Relaxed structures from a DFT study of the aqueous cleavage of the Ge-N bond of Ge(OH)3-NHGeH3 (a cluster model of germanium oxynitride) by H3PO4; 3 further explicit waters

They can include metastable forms and fragments. Learned potentials proposed many of the starting structures.

The reactants' complex (2 Ge, 16 H, 1 N, 10 O and 1 P atoms, singlet), relaxed in B3LYP-D4 in a continuum of water:
30
pbc="F F F"
O 2.424 -1.449 -1.235
Ge 0.727 -1.756 -0.871
O 0.345 -3.475 -0.983
O -0.39 -0.8 -1.844
N 0.451 -1.374 0.98
Ge -1.11 -2.073 1.954
O -0.54 3.394 1.998
P -0.527 2.253 0.865
O -1.867 1.455 1.179
O 0.666 1.348 1.091
O -0.61 2.953 -0.458
O 0.591 1.567 -2.453
O 2.718 1.167 -0.641
O -2.774 0.101 -0.871
H 2.654 -0.498 -1.042
H 0.345 -3.813 -1.894
H -0.003 0.097 -2.112
H 1.288 -1.701 1.482
H -2.264 -1.996 0.961
H -0.695 -3.498 2.318
H -1.227 -1.129 3.148
H -0.325 3.067 2.889
H -2.228 0.918 0.401
H 0.471 -0.318 1.069
H 1.491 1.505 -2.073
H 0.111 2.124 -1.785
H 3.533 1.575 -0.313
H 2.024 1.311 0.058
H -1.953 -0.314 -1.235
H -3.327 -0.641 -0.582

The products' complex (2 Ge, 16 H, 1 N, 10 O and 1 P atoms, singlet), relaxed in B3LYP-D4 in a continuum of water:
30
pbc="F F F"
O -1.403 1.914 -1.901
Ge -0.182 1.894 -0.638
O 1.326 1.102 -1.094
O 0.316 3.535 -0.209
N 2.002 -0.709 1.024
Ge 2.392 0.326 2.636
O -2.999 -0.141 0.853
P -1.578 -0.155 1.318
O -1.62 -0.003 2.916
O -0.822 1.186 0.885
O -0.722 -1.34 0.937
O -2.938 -0.267 -1.889
O -0.88 -2.148 -1.63
O 0.988 -0.731 -2.986
H -1.972 1.086 -1.928
H -0.981 -3.11 -1.683
H -0.419 4.077 0.121
H 2.655 -1.488 0.893
H 3.899 0.168 2.835
H 1.951 1.743 2.281
H 1.545 -0.339 3.721
H -0.804 -1.926 -0.664
H 1.024 -1.082 1.046
H -3.115 -0.237 -0.917
H -2.294 -1.006 -1.968
H 2.034 -0.093 0.189
H 1.792 -1.255 -3.126
H 1.208 0.431 -1.832
H -0.751 -0.092 3.346
H 0.349 -1.342 -2.539

An intermediate (2 Ge, 16 H, 1 N, 10 O and 1 P atoms, singlet), relaxed in B3LYP-D4 in a continuum of water:
30
pbc="F F F"
O -2.411 0.816 -0.129
Ge -0.686 1.026 -0.558
O -0.05 0.485 -2.151
O 0.402 1.881 0.577
N -1.152 2.796 -1.415
Ge -2.714 2.893 -2.565
O -0.504 -3.162 0.874
P -0.806 -1.662 1.248
O -0.037 -1.375 2.601
O -0.167 -0.761 0.162
O -2.277 -1.477 1.405
O 2.02 -3.787 0.705
O 2.018 0.204 2.199
O 2.576 -1.224 -0.057
H -2.551 0.008 0.416
H 2.527 -0.246 1.485
H 0.917 1.282 1.158
H -1.268 3.487 -0.665
H -2.445 4.073 -3.505
H -2.777 1.553 -3.297
H -3.89 3.136 -1.621
H 0.248 -0.437 -2.097
H -0.331 3.109 -1.946
H 1.623 -1.026 -0.196
H 0.476 -3.426 0.837
H 2.414 -3.964 1.573
H 2.391 -2.917 0.419
H 2.649 0.449 2.892
H 0.774 -0.782 2.517
H 3.033 -0.95 -0.866
